Relaxed structures from a DFT study of an adlayer of atomic Si on Ir(211)

They can include metastable forms and reference structures, such as a clean host or a free molecule. Learned potentials proposed many of the starting structures, and made any amorphous part.

A slab (Ir72Si8), relaxed in rev-vdW-DF2 with the first 36 atoms held:
80
Lattice="10.5678 0 0 -2.1136 10.3543 0 0 0 25" pbc="T T F"
Ir 9.511 0.863 6
Ir 7.397 2.589 6
Ir 5.284 4.314 6
Ir 3.17 6.04 6
Ir 1.057 7.766 6
Ir -1.057 9.492 6
Ir 3.523 0 6.788
Ir 1.409 1.726 6.788
Ir -0.705 3.451 6.788
Ir 7.75 5.177 6.788
Ir 5.636 6.903 6.788
Ir 3.523 8.629 6.788
Ir 5.988 0.863 7.575
Ir 3.875 2.589 7.575
Ir 1.761 4.314 7.575
Ir -0.352 6.04 7.575
Ir 8.102 7.766 7.575
Ir 5.988 9.492 7.575
Ir 0 0 8.363
Ir 8.454 1.726 8.363
Ir 6.341 3.451 8.363
Ir 4.227 5.177 8.363
Ir 2.114 6.903 8.363
Ir 0 8.629 8.363
Ir 2.466 0.863 9.151
Ir 0.352 2.589 9.151
Ir 8.806 4.314 9.151
Ir 6.693 6.04 9.151
Ir 4.579 7.766 9.151
Ir 2.466 9.492 9.151
Ir 7.045 0 9.938
Ir 4.932 1.726 9.938
Ir 2.818 3.451 9.938
Ir 0.705 5.177 9.938
Ir -1.409 6.903 9.938
Ir 7.045 8.629 9.938
Ir 7.389 2.579 10.645
Ir 1.045 7.751 10.65
Ir 9.502 0.845 10.656
Ir 5.268 4.302 10.659
Ir 3.152 6.044 10.668
Ir -1.049 9.473 10.668
Ir 3.503 0.003 11.478
Ir 1.397 1.706 11.518
Ir 9.857 3.442 11.506
Ir 7.742 5.166 11.51
Ir 5.629 6.881 11.486
Ir 3.514 8.619 11.508
Ir 5.984 0.86 12.272
Ir 3.863 2.582 12.293
Ir 1.746 4.291 12.256
Ir -0.35 6.038 12.29
Ir 8.088 7.75 12.256
Ir 5.976 9.471 12.294
Ir 8.476 1.75 13.006
Ir 6.346 3.472 13.018
Ir 4.231 5.201 13.023
Ir 2.086 6.927 13.046
Ir -2.1 10.353 13.022
Ir 0.054 8.614 13.058
Ir 0.338 2.553 13.913
Ir 6.655 6.045 13.915
Ir 2.48 9.496 13.853
Ir 2.422 0.775 14
Ir 4.542 7.725 13.993
Ir 8.736 4.231 14.05
Ir 0.715 5.158 14.614
Ir 9.13 6.914 14.616
Ir 7.11 8.664 14.613
Ir 7.121 0.031 14.68
Ir 5 1.796 14.694
Ir 2.847 3.545 14.675
Si 9.496 0.769 15.094
Si 7.329 2.479 15.093
Si 5.237 4.321 15.085
Si 2.945 6.021 15.104
Si -1.058 9.265 15.089
Si 3.527 8.904 15.9
Si 3.096 1.674 16.131
Si -1.043 5.193 16.166

A slab (Ir72Si8), relaxed in rev-vdW-DF2 with the first 36 atoms held:
80
Lattice="10.5678 0 0 -2.1136 10.3543 0 0 0 25" pbc="T T F"
Ir 9.511 0.863 6
Ir 7.397 2.589 6
Ir 5.284 4.314 6
Ir 3.17 6.04 6
Ir 1.057 7.766 6
Ir -1.057 9.492 6
Ir 3.523 0 6.788
Ir 1.409 1.726 6.788
Ir -0.705 3.451 6.788
Ir 7.75 5.177 6.788
Ir 5.636 6.903 6.788
Ir 3.523 8.629 6.788
Ir 5.988 0.863 7.575
Ir 3.875 2.589 7.575
Ir 1.761 4.314 7.575
Ir -0.352 6.04 7.575
Ir 8.102 7.766 7.575
Ir 5.988 9.492 7.575
Ir 0 0 8.363
Ir 8.454 1.726 8.363
Ir 6.341 3.451 8.363
Ir 4.227 5.177 8.363
Ir 2.114 6.903 8.363
Ir 0 8.629 8.363
Ir 2.466 0.863 9.151
Ir 0.352 2.589 9.151
Ir 8.806 4.314 9.151
Ir 6.693 6.04 9.151
Ir 4.579 7.766 9.151
Ir 2.466 9.492 9.151
Ir 7.045 0 9.938
Ir 4.932 1.726 9.938
Ir 2.818 3.451 9.938
Ir 0.705 5.177 9.938
Ir -1.409 6.903 9.938
Ir 7.045 8.629 9.938
Ir 7.388 2.577 10.647
Ir 9.5 0.843 10.658
Ir 5.267 4.3 10.658
Ir 3.152 6.044 10.668
Ir 1.045 7.751 10.65
Ir -1.049 9.474 10.668
Ir 3.502 0 11.493
Ir 1.388 1.708 11.496
Ir 9.86 3.446 11.503
Ir 7.745 5.173 11.503
Ir 5.623 6.879 11.496
Ir 3.526 8.609 11.493
Ir 5.988 0.862 12.279
Ir 3.86 2.581 12.296
Ir 1.751 4.298 12.26
Ir -0.353 6.04 12.288
Ir 8.088 7.752 12.26
Ir 5.984 9.475 12.296
Ir 0.022 0.005 13.024
Ir 8.484 1.756 13.003
Ir 6.365 3.486 13.003
Ir 4.228 5.2 13.024
Ir 2.087 6.939 13.052
Ir 0.04 8.61 13.052
Ir 0.361 2.547 13.922
Ir 6.65 6.04 13.922
Ir 2.471 9.497 13.858
Ir 2.436 0.809 14
Ir 4.533 7.726 14
Ir 8.735 4.227 14.055
Ir 2.844 3.527 14.619
Ir 0.71 5.144 14.615
Ir 9.125 6.902 14.615
Ir 7.115 8.669 14.619
Ir 7.132 0.054 14.695
Ir 4.968 1.821 14.695
Si 9.507 0.781 15.09
Si 7.314 2.486 15.075
Si 5.204 4.294 15.09
Si 2.935 5.981 15.091
Si -1.068 9.249 15.091
Si 3.742 0.173 15.956
Si 3.649 8.878 15.956
Si -1.048 5.188 16.176

A slab (Ir72Si8), relaxed in rev-vdW-DF2 with the first 36 atoms held:
80
Lattice="10.5678 0 0 -2.1136 10.3543 0 0 0 25" pbc="T T F"
Ir 9.511 0.863 6
Ir 7.397 2.589 6
Ir 5.284 4.314 6
Ir 3.17 6.04 6
Ir 1.057 7.766 6
Ir -1.057 9.492 6
Ir 3.523 0 6.788
Ir 1.409 1.726 6.788
Ir -0.705 3.451 6.788
Ir 7.75 5.177 6.788
Ir 5.636 6.903 6.788
Ir 3.523 8.629 6.788
Ir 5.988 0.863 7.575
Ir 3.875 2.589 7.575
Ir 1.761 4.314 7.575
Ir -0.352 6.04 7.575
Ir 8.102 7.766 7.575
Ir 5.988 9.492 7.575
Ir 0 0 8.363
Ir 8.454 1.726 8.363
Ir 6.341 3.451 8.363
Ir 4.227 5.177 8.363
Ir 2.114 6.903 8.363
Ir 0 8.629 8.363
Ir 2.466 0.863 9.151
Ir 0.352 2.589 9.151
Ir 8.806 4.314 9.151
Ir 6.693 6.04 9.151
Ir 4.579 7.766 9.151
Ir 2.466 9.492 9.151
Ir 7.045 0 9.938
Ir 4.932 1.726 9.938
Ir 2.818 3.451 9.938
Ir 0.705 5.177 9.938
Ir -1.409 6.903 9.938
Ir 7.045 8.629 9.938
Ir 9.502 0.85 10.643
Ir 7.385 2.581 10.657
Ir 5.266 4.316 10.668
Ir 3.154 6.021 10.651
Ir 1.061 7.746 10.673
Ir -1.063 9.473 10.657
Ir 1.397 1.709 11.511
Ir -0.699 3.432 11.493
Ir 7.736 5.169 11.52
Ir 5.616 6.9 11.471
Ir 3.52 8.622 11.494
Ir 1.406 10.347 11.511
Ir 5.978 0.862 12.288
Ir 3.858 2.57 12.258
Ir 1.76 4.316 12.298
Ir -0.368 6.021 12.268
Ir 8.096 7.75 12.293
Ir 5.993 9.5 12.258
Ir 0.02 0.01 13.018
Ir 8.465 1.75 13.018
Ir 6.331 3.47 13.027
Ir 4.211 5.231 13.049
Ir 0.037 8.647 13.021
Ir 2.168 6.892 13.052
Ir 4.634 7.804 13.807
Ir 2.461 0.83 13.915
Ir 0.287 2.512 14.032
Ir 8.752 4.281 13.973
Ir 6.618 6.02 14.02
Ir 2.43 9.394 14.026
Ir 2.841 3.447 14.619
Ir 0.7 5.204 14.628
Ir 7.081 8.695 14.618
Ir 7.119 0.046 14.707
Ir 4.95 1.799 14.683
Ir -1.384 6.957 14.657
Si 9.457 0.75 15.118
Si 7.308 2.528 15.063
Si 5.057 4.294 15.094
Si 1.059 7.551 15.077
Si -1.084 9.413 15.096
Si 7.898 5.392 15.988
Si 1.074 3.466 16.155
Si 3.101 10.286 16.156

A slab (Ir72Si10), relaxed in rev-vdW-DF2 with the first 36 atoms held:
82
Lattice="10.5678 0 0 -2.1136 10.3543 0 0 0 25" pbc="T T F"
Ir 9.511 0.863 6
Ir 7.397 2.589 6
Ir 5.284 4.314 6
Ir 3.17 6.04 6
Ir 1.057 7.766 6
Ir -1.057 9.492 6
Ir 3.523 0 6.788
Ir 1.409 1.726 6.788
Ir -0.705 3.451 6.788
Ir 7.75 5.177 6.788
Ir 5.636 6.903 6.788
Ir 3.523 8.629 6.788
Ir 5.988 0.863 7.575
Ir 3.875 2.589 7.575
Ir 1.761 4.314 7.575
Ir -0.352 6.04 7.575
Ir 8.102 7.766 7.575
Ir 5.988 9.492 7.575
Ir 0 0 8.363
Ir 8.454 1.726 8.363
Ir 6.341 3.451 8.363
Ir 4.227 5.177 8.363
Ir 2.114 6.903 8.363
Ir 0 8.629 8.363
Ir 2.466 0.863 9.151
Ir 0.352 2.589 9.151
Ir 8.806 4.314 9.151
Ir 6.693 6.04 9.151
Ir 4.579 7.766 9.151
Ir 2.466 9.492 9.151
Ir 7.045 0 9.938
Ir 4.932 1.726 9.938
Ir 2.818 3.451 9.938
Ir 0.705 5.177 9.938
Ir -1.409 6.903 9.938
Ir 7.045 8.629 9.938
Ir 7.386 2.576 10.647
Ir 5.274 4.3 10.647
Ir 1.045 7.754 10.647
Ir -1.066 9.478 10.647
Ir 9.502 0.852 10.652
Ir 3.161 6.029 10.652
Ir 1.399 1.728 11.488
Ir -0.7 3.442 11.488
Ir 7.745 5.172 11.513
Ir 5.626 6.905 11.488
Ir 3.527 8.619 11.488
Ir 1.405 10.349 11.513
Ir 5.981 0.852 12.286
Ir 3.865 2.579 12.286
Ir 1.76 4.312 12.29
Ir -0.359 6.029 12.286
Ir 8.092 7.757 12.286
Ir 5.987 9.489 12.29
Ir 0.021 0.025 13.014
Ir 8.475 1.751 13.014
Ir 6.357 3.472 13.014
Ir 4.248 5.203 13.013
Ir 2.134 6.929 13.013
Ir 0.016 8.649 13.014
Ir 2.427 0.817 13.982
Ir 0.308 2.535 13.995
Ir 8.769 4.268 13.981
Ir 6.655 5.995 13.981
Ir 4.536 7.712 13.995
Ir 2.429 9.445 13.981
Ir 7.095 0.082 14.71
Ir 4.954 1.753 14.669
Ir 2.888 3.516 14.71
Ir 0.754 5.259 14.71
Ir -1.387 6.93 14.669
Ir 7.115 8.694 14.711
Si 9.456 0.795 15.075
Si 7.309 2.506 15.104
Si 5.221 4.211 15.104
Si 3.115 5.972 15.074
Si 0.968 7.684 15.104
Si -1.12 9.388 15.104
Si 3.663 0.171 15.996
Si 7.889 5.349 15.996
Si 1.002 3.384 16.172
Si 5.229 8.561 16.174

A slab (Ir72Si10), relaxed in rev-vdW-DF2 with the first 36 atoms held:
82
Lattice="10.5678 0 0 -2.1136 10.3543 0 0 0 25" pbc="T T F"
Ir 9.511 0.863 6
Ir 7.397 2.589 6
Ir 5.284 4.314 6
Ir 3.17 6.04 6
Ir 1.057 7.766 6
Ir -1.057 9.492 6
Ir 3.523 0 6.788
Ir 1.409 1.726 6.788
Ir -0.705 3.451 6.788
Ir 7.75 5.177 6.788
Ir 5.636 6.903 6.788
Ir 3.523 8.629 6.788
Ir 5.988 0.863 7.575
Ir 3.875 2.589 7.575
Ir 1.761 4.314 7.575
Ir -0.352 6.04 7.575
Ir 8.102 7.766 7.575
Ir 5.988 9.492 7.575
Ir 0 0 8.363
Ir 8.454 1.726 8.363
Ir 6.341 3.451 8.363
Ir 4.227 5.177 8.363
Ir 2.114 6.903 8.363
Ir 0 8.629 8.363
Ir 2.466 0.863 9.151
Ir 0.352 2.589 9.151
Ir 8.806 4.314 9.151
Ir 6.693 6.04 9.151
Ir 4.579 7.766 9.151
Ir 2.466 9.492 9.151
Ir 7.045 0 9.938
Ir 4.932 1.726 9.938
Ir 2.818 3.451 9.938
Ir 0.705 5.177 9.938
Ir -1.409 6.903 9.938
Ir 7.045 8.629 9.938
Ir 9.504 0.849 10.647
Ir 7.386 2.579 10.647
Ir 5.273 4.3 10.649
Ir -1.068 9.478 10.649
Ir 3.158 6.027 10.65
Ir 1.047 7.751 10.65
Ir 1.398 1.729 11.485
Ir 9.855 3.441 11.515
Ir 7.755 5.167 11.485
Ir 5.63 6.892 11.52
Ir 3.522 8.627 11.456
Ir 1.4 10.347 11.52
Ir 5.983 0.855 12.288
Ir 3.861 2.579 12.298
Ir 1.758 4.307 12.287
Ir -0.358 6.035 12.287
Ir 8.095 7.75 12.298
Ir 5.982 9.485 12.288
Ir 0.032 0.032 13.008
Ir 8.463 1.736 13.007
Ir 6.366 3.489 13.008
Ir 4.232 5.189 13.024
Ir 2.148 6.945 13
Ir 0.01 8.636 13.024
Ir 2.429 0.809 13.994
Ir 0.302 2.517 14.006
Ir 8.746 4.251 14.005
Ir 6.648 5.993 13.993
Ir 4.542 7.748 13.965
Ir 2.455 9.451 13.965
Ir 7.097 0.064 14.646
Ir 4.968 1.767 14.698
Ir 2.845 3.505 14.705
Ir 0.786 5.277 14.706
Ir -1.362 6.94 14.705
Ir 7.078 8.672 14.698
Si 9.423 0.758 15.086
Si 7.312 2.481 15.086
Si 5.198 4.207 15.091
Si 3.136 5.978 15.092
Si 1.003 7.72 15.092
Si -1.145 9.386 15.091
Si 3.682 0.165 15.995
Si 5.766 7.091 15.995
Si 0.944 3.319 16.208
Si 9.404 5.04 16.208

A slab (Ir72Si10), relaxed in rev-vdW-DF2 with the first 36 atoms held:
82
Lattice="10.5678 0 0 -2.1136 10.3543 0 0 0 25" pbc="T T F"
Ir 9.511 0.863 6
Ir 7.397 2.589 6
Ir 5.284 4.314 6
Ir 3.17 6.04 6
Ir 1.057 7.766 6
Ir -1.057 9.492 6
Ir 3.523 0 6.788
Ir 1.409 1.726 6.788
Ir -0.705 3.451 6.788
Ir 7.75 5.177 6.788
Ir 5.636 6.903 6.788
Ir 3.523 8.629 6.788
Ir 5.988 0.863 7.575
Ir 3.875 2.589 7.575
Ir 1.761 4.314 7.575
Ir -0.352 6.04 7.575
Ir 8.102 7.766 7.575
Ir 5.988 9.492 7.575
Ir 0 0 8.363
Ir 8.454 1.726 8.363
Ir 6.341 3.451 8.363
Ir 4.227 5.177 8.363
Ir 2.114 6.903 8.363
Ir 0 8.629 8.363
Ir 2.466 0.863 9.151
Ir 0.352 2.589 9.151
Ir 8.806 4.314 9.151
Ir 6.693 6.04 9.151
Ir 4.579 7.766 9.151
Ir 2.466 9.492 9.151
Ir 7.045 0 9.938
Ir 4.932 1.726 9.938
Ir 2.818 3.451 9.938
Ir 0.705 5.177 9.938
Ir -1.409 6.903 9.938
Ir 7.045 8.629 9.938
Ir 9.498 0.848 10.648
Ir 7.391 2.577 10.646
Ir 3.163 6.033 10.643
Ir 1.046 7.755 10.65
Ir -1.065 9.481 10.65
Ir 5.275 4.305 10.65
Ir 3.517 0.012 11.482
Ir 1.399 1.723 11.51
Ir 9.862 3.446 11.503
Ir 7.749 5.173 11.509
Ir 5.64 6.891 11.49
Ir 3.515 8.618 11.521
Ir 5.98 0.854 12.283
Ir 3.874 2.586 12.287
Ir 1.752 4.305 12.279
Ir -0.353 6.035 12.284
Ir 8.097 7.766 12.282
Ir 5.982 9.478 12.298
Ir 0.014 0.023 13.021
Ir 8.483 1.753 13.009
Ir 6.354 3.467 13.01
Ir 4.241 5.2 13.01
Ir 2.119 6.911 13.023
Ir 0.03 8.666 13.002
Ir 0.338 2.571 13.903
Ir 2.421 0.81 13.996
Ir 8.755 4.242 14.012
Ir 6.637 5.988 13.988
Ir 4.536 7.717 14.004
Ir 2.436 9.455 13.972
Ir 7.088 0.036 14.667
Ir 4.996 1.791 14.707
Ir 2.845 3.533 14.701
Ir 0.732 5.211 14.693
Ir -1.332 6.992 14.697
Ir 7.1 8.688 14.701
Si 9.464 0.814 15.117
Si 7.341 2.477 15.101
Si 5.22 4.243 15.069
Si 3.082 5.95 15.119
Si 1.012 7.699 15.087
Si -1.119 9.446 15.091
Si 3.682 8.841 16.006
Si 3.099 1.665 16.169
Si 9.412 5.032 16.209
Si 7.289 6.79 16.198

A slab (Ir72Si10), relaxed in rev-vdW-DF2 with the first 36 atoms held:
82
Lattice="10.5678 0 0 -2.1136 10.3543 0 0 0 25" pbc="T T F"
Ir 9.511 0.863 6
Ir 7.397 2.589 6
Ir 5.284 4.314 6
Ir 3.17 6.04 6
Ir 1.057 7.766 6
Ir -1.057 9.492 6
Ir 3.523 0 6.788
Ir 1.409 1.726 6.788
Ir -0.705 3.451 6.788
Ir 7.75 5.177 6.788
Ir 5.636 6.903 6.788
Ir 3.523 8.629 6.788
Ir 5.988 0.863 7.575
Ir 3.875 2.589 7.575
Ir 1.761 4.314 7.575
Ir -0.352 6.04 7.575
Ir 8.102 7.766 7.575
Ir 5.988 9.492 7.575
Ir 0 0 8.363
Ir 8.454 1.726 8.363
Ir 6.341 3.451 8.363
Ir 4.227 5.177 8.363
Ir 2.114 6.903 8.363
Ir 0 8.629 8.363
Ir 2.466 0.863 9.151
Ir 0.352 2.589 9.151
Ir 8.806 4.314 9.151
Ir 6.693 6.04 9.151
Ir 4.579 7.766 9.151
Ir 2.466 9.492 9.151
Ir 7.045 0 9.938
Ir 4.932 1.726 9.938
Ir 2.818 3.451 9.938
Ir 0.705 5.177 9.938
Ir -1.409 6.903 9.938
Ir 7.045 8.629 9.938
Ir 9.503 0.853 10.649
Ir 7.389 2.579 10.649
Ir 5.275 4.303 10.642
Ir 3.162 6.03 10.649
Ir 1.048 7.756 10.649
Ir -1.066 9.48 10.642
Ir 1.404 1.713 11.511
Ir -0.702 3.455 11.5
Ir 7.738 5.17 11.511
Ir 5.631 6.89 11.511
Ir 3.525 8.632 11.5
Ir 1.398 10.347 11.511
Ir 5.981 0.86 12.281
Ir 3.865 2.577 12.287
Ir 1.76 4.307 12.281
Ir -0.359 6.037 12.281
Ir 8.092 7.754 12.287
Ir 5.987 9.484 12.281
Ir 0.014 0.01 13.018
Ir 8.475 1.751 13.001
Ir 6.347 3.468 13.018
Ir 4.241 5.187 13.018
Ir 2.134 6.928 13.001
Ir 0.007 8.645 13.018
Ir 2.447 0.84 13.911
Ir 6.674 6.017 13.909
Ir 0.31 2.523 13.995
Ir 8.751 4.26 13.995
Ir 4.537 7.7 13.995
Ir 2.41 9.437 13.995
Ir 7.116 0.087 14.695
Ir 4.961 1.782 14.695
Ir 2.865 3.491 14.694
Ir 0.775 5.264 14.695
Ir -1.38 6.958 14.695
Ir 7.094 8.668 14.695
Si 9.474 0.782 15.086
Si 7.325 2.537 15.086
Si 5.238 4.258 15.13
Si 3.134 5.959 15.086
Si 0.984 7.714 15.086
Si -1.102 9.436 15.13
Si 0.974 3.307 16.2
Si 9.387 5.068 16.2
Si 5.202 8.485 16.2
Si 3.045 10.246 16.2

A slab (Ir72Si12), relaxed in rev-vdW-DF2 with the first 36 atoms held:
84
Lattice="10.5678 0 0 -2.1136 10.3543 0 0 0 25" pbc="T T F"
Ir 9.511 0.863 6
Ir 7.397 2.589 6
Ir 5.284 4.314 6
Ir 3.17 6.04 6
Ir 1.057 7.766 6
Ir -1.057 9.492 6
Ir 3.523 0 6.788
Ir 1.409 1.726 6.788
Ir -0.705 3.451 6.788
Ir 7.75 5.177 6.788
Ir 5.636 6.903 6.788
Ir 3.523 8.629 6.788
Ir 5.988 0.863 7.575
Ir 3.875 2.589 7.575
Ir 1.761 4.314 7.575
Ir -0.352 6.04 7.575
Ir 8.102 7.766 7.575
Ir 5.988 9.492 7.575
Ir 0 0 8.363
Ir 8.454 1.726 8.363
Ir 6.341 3.451 8.363
Ir 4.227 5.177 8.363
Ir 2.114 6.903 8.363
Ir 0 8.629 8.363
Ir 2.466 0.863 9.151
Ir 0.352 2.589 9.151
Ir 8.806 4.314 9.151
Ir 6.693 6.04 9.151
Ir 4.579 7.766 9.151
Ir 2.466 9.492 9.151
Ir 7.045 0 9.938
Ir 4.932 1.726 9.938
Ir 2.818 3.451 9.938
Ir 0.705 5.177 9.938
Ir -1.409 6.903 9.938
Ir 7.045 8.629 9.938
Ir 9.503 0.853 10.644
Ir 7.389 2.579 10.644
Ir 5.276 4.305 10.644
Ir 3.162 6.03 10.644
Ir 1.049 7.756 10.644
Ir -1.065 9.482 10.644
Ir 3.523 0 11.505
Ir 1.409 1.726 11.505
Ir -0.704 3.452 11.505
Ir 7.75 5.178 11.505
Ir 5.636 6.903 11.505
Ir 3.523 8.629 11.505
Ir 5.985 0.859 12.286
Ir 3.872 2.585 12.286
Ir 1.758 4.311 12.286
Ir -0.355 6.037 12.286
Ir 8.099 7.762 12.286
Ir 5.985 9.488 12.286
Ir 0.016 0.019 13.003
Ir 8.47 1.745 13.003
Ir 6.356 3.471 13.003
Ir 4.243 5.196 13.003
Ir 2.129 6.922 13.003
Ir 0.016 8.648 13.003
Ir 2.415 0.801 13.999
Ir 0.301 2.526 14
Ir 8.756 4.252 13.999
Ir 6.642 5.978 13.999
Ir 4.528 7.704 13.999
Ir 2.415 9.43 13.999
Ir 7.104 0.073 14.726
Ir 4.991 1.799 14.727
Ir 2.877 3.525 14.727
Ir 0.764 5.25 14.726
Ir -1.35 6.976 14.727
Ir 7.104 8.702 14.726
Si 9.464 0.805 15.094
Si 7.35 2.531 15.094
Si 5.237 4.256 15.094
Si 3.123 5.982 15.094
Si 1.009 7.708 15.094
Si -1.104 9.433 15.094
Si 3.023 1.545 16.242
Si 0.908 3.272 16.241
Si 9.364 4.996 16.241
Si 7.249 6.723 16.241
Si 5.136 8.448 16.241
Si 3.024 10.173 16.242

A slab (Ir72Si12), relaxed in rev-vdW-DF2 with the first 36 atoms held:
84
Lattice="10.5678 0 0 -2.1136 10.3543 0 0 0 25" pbc="T T F"
Ir 9.511 0.863 6
Ir 7.397 2.589 6
Ir 5.284 4.314 6
Ir 3.17 6.04 6
Ir 1.057 7.766 6
Ir -1.057 9.492 6
Ir 3.523 0 6.788
Ir 1.409 1.726 6.788
Ir -0.705 3.451 6.788
Ir 7.75 5.177 6.788
Ir 5.636 6.903 6.788
Ir 3.523 8.629 6.788
Ir 5.988 0.863 7.575
Ir 3.875 2.589 7.575
Ir 1.761 4.314 7.575
Ir -0.352 6.04 7.575
Ir 8.102 7.766 7.575
Ir 5.988 9.492 7.575
Ir 0 0 8.363
Ir 8.454 1.726 8.363
Ir 6.341 3.451 8.363
Ir 4.227 5.177 8.363
Ir 2.114 6.903 8.363
Ir 0 8.629 8.363
Ir 2.466 0.863 9.151
Ir 0.352 2.589 9.151
Ir 8.806 4.314 9.151
Ir 6.693 6.04 9.151
Ir 4.579 7.766 9.151
Ir 2.466 9.492 9.151
Ir 7.045 0 9.938
Ir 4.932 1.726 9.938
Ir 2.818 3.451 9.938
Ir 0.705 5.177 9.938
Ir -1.409 6.903 9.938
Ir 7.045 8.629 9.938
Ir 9.503 0.853 10.644
Ir 7.389 2.579 10.644
Ir 5.276 4.304 10.644
Ir 3.162 6.03 10.644
Ir 1.049 7.756 10.644
Ir -1.065 9.482 10.644
Ir 3.522 0 11.504
Ir 1.409 1.726 11.505
Ir -0.705 3.451 11.505
Ir 7.75 5.178 11.505
Ir 5.636 6.903 11.504
Ir 3.523 8.629 11.505
Ir 5.985 0.859 12.286
Ir 3.871 2.585 12.285
Ir 1.757 4.31 12.286
Ir -0.356 6.036 12.286
Ir 8.098 7.762 12.286
Ir 5.984 9.487 12.286
Ir 0.015 0.019 13.003
Ir 8.469 1.744 13.003
Ir 6.356 3.471 13.003
Ir 4.242 5.196 13.003
Ir 2.128 6.922 13.002
Ir 0.014 8.647 13.003
Ir 2.414 0.8 13.997
Ir 0.3 2.526 13.998
Ir 8.755 4.252 14
Ir 6.641 5.978 13.997
Ir 4.527 7.703 14
Ir 2.414 9.429 13.997
Ir 7.103 0.072 14.728
Ir 4.989 1.798 14.722
Ir 2.877 3.523 14.727
Ir 0.762 5.249 14.725
Ir -1.351 6.975 14.727
Ir 7.103 8.701 14.724
Si 9.462 0.804 15.094
Si 7.348 2.53 15.094
Si 5.236 4.255 15.094
Si 3.121 5.981 15.093
Si 1.008 7.707 15.094
Si -1.106 9.433 15.094
Si 3.022 1.543 16.24
Si 0.907 3.27 16.241
Si 9.363 4.995 16.242
Si 7.247 6.721 16.24
Si 5.136 8.445 16.242
Si 3.02 10.173 16.24

A slab (Ir72Si12), relaxed in rev-vdW-DF2 with the first 36 atoms held:
84
Lattice="10.5678 0 0 -2.1136 10.3543 0 0 0 25" pbc="T T F"
Ir 9.511 0.863 6
Ir 7.397 2.589 6
Ir 5.284 4.314 6
Ir 3.17 6.04 6
Ir 1.057 7.766 6
Ir -1.057 9.492 6
Ir 3.523 0 6.788
Ir 1.409 1.726 6.788
Ir -0.705 3.451 6.788
Ir 7.75 5.177 6.788
Ir 5.636 6.903 6.788
Ir 3.523 8.629 6.788
Ir 5.988 0.863 7.575
Ir 3.875 2.589 7.575
Ir 1.761 4.314 7.575
Ir -0.352 6.04 7.575
Ir 8.102 7.766 7.575
Ir 5.988 9.492 7.575
Ir 0 0 8.363
Ir 8.454 1.726 8.363
Ir 6.341 3.451 8.363
Ir 4.227 5.177 8.363
Ir 2.114 6.903 8.363
Ir 0 8.629 8.363
Ir 2.466 0.863 9.151
Ir 0.352 2.589 9.151
Ir 8.806 4.314 9.151
Ir 6.693 6.04 9.151
Ir 4.579 7.766 9.151
Ir 2.466 9.492 9.151
Ir 7.045 0 9.938
Ir 4.932 1.726 9.938
Ir 2.818 3.451 9.938
Ir 0.705 5.177 9.938
Ir -1.409 6.903 9.938
Ir 7.045 8.629 9.938
Ir 7.388 2.578 10.646
Ir 5.275 4.303 10.646
Ir 9.507 0.849 10.652
Ir 3.158 6.033 10.652
Ir 1.042 7.76 10.655
Ir -1.06 9.476 10.655
Ir 1.412 1.714 11.522
Ir -0.697 3.447 11.481
Ir 7.743 5.169 11.508
Ir 5.63 6.91 11.481
Ir 3.51 8.63 11.522
Ir 1.408 10.353 11.501
Ir 5.981 0.858 12.288
Ir 3.872 2.58 12.288
Ir 1.752 4.318 12.281
Ir -0.355 6.027 12.282
Ir 8.09 7.76 12.282
Ir 5.994 9.483 12.281
Ir 0.029 0.013 13.034
Ir 8.477 1.745 12.986
Ir 6.344 3.455 13.014
Ir 4.241 5.203 12.986
Ir 2.12 6.934 13.034
Ir 0.025 8.659 13.032
Ir 0.299 2.527 13.977
Ir 8.762 4.242 13.976
Ir 6.631 5.982 13.976
Ir 4.529 7.702 13.977
Ir 2.437 0.826 14.06
Ir 2.435 9.456 14.061
Ir 9.132 6.87 14.618
Ir 7.136 0.092 14.668
Ir 2.89 3.559 14.668
Ir 0.746 5.206 14.71
Ir 7.065 8.674 14.71
Ir 5.048 1.867 14.918
Si 9.473 0.797 15.098
Si 7.392 2.543 15.091
Si 5.24 4.3 15.09
Si 3.113 5.989 15.098
Si 0.867 7.567 15.113
Si -1.214 9.265 15.113
Si 7.894 5.354 16.02
Si 0.878 3.325 16.209
Si 5.196 8.428 16.209
Si 0.915 9.75 16.19
Si 3.022 1.825 16.312
Si 3.297 10.229 16.312
